Relaxed crystal structures

Gd4Te7 (P2), relaxed in r2SCAN:
{"group": "P2", "cell": {"a": 4.321, "b": 9.062, "c": 8.663, "beta": 91.4}, "sites": [["Gd", "1a", 0, 0, 0], ["Gd", "1b", 0, 0.9794, 0.5], ["Gd", "2e", 0.4692, 0.5261, 0.2473], ["Te", "1a", 0, 0.6339, 0], ["Te", "1b", 0, 0.6259, 0.5], ["Te", "1c", 0.5, 0.2548, 0], ["Te", "2e", 0.0913, 0.263, 0.7042], ["Te", "2e", 0.4925, 0.8884, 0.2516]]}

Gd2Te3 (P-4m2), relaxed in r2SCAN:
{"group": "P-4m2", "cell": {"a": 4.286, "c": 8.83}, "sites": [["Gd", "2g", 0, 0.5, 0.2614], ["Te", "1a", 0, 0, 0], ["Te", "2g", 0, 0.5, 0.6327]]}

Gd3Te4 (I-43d), relaxed in r2SCAN:
{"group": "I-43d", "cell": {"a": 9.418}, "sites": [["Gd", "12a", 0.375, 0, 0.25], ["Te", "16c", 0.071, 0.071, 0.071]]}

Gd3Te4 (C2/m), relaxed in r2SCAN:
{"group": "C2/m", "cell": {"a": 14.576, "b": 4.398, "c": 7.6, "beta": 100.7}, "sites": [["Gd", "2d", 0, 0.5, 0.5], ["Gd", "4i", 0.2499, 0, 0.7546], ["Te", "4i", 0.1232, 0, 0.3701], ["Te", "4i", 0.3757, 0, 0.1267]]}
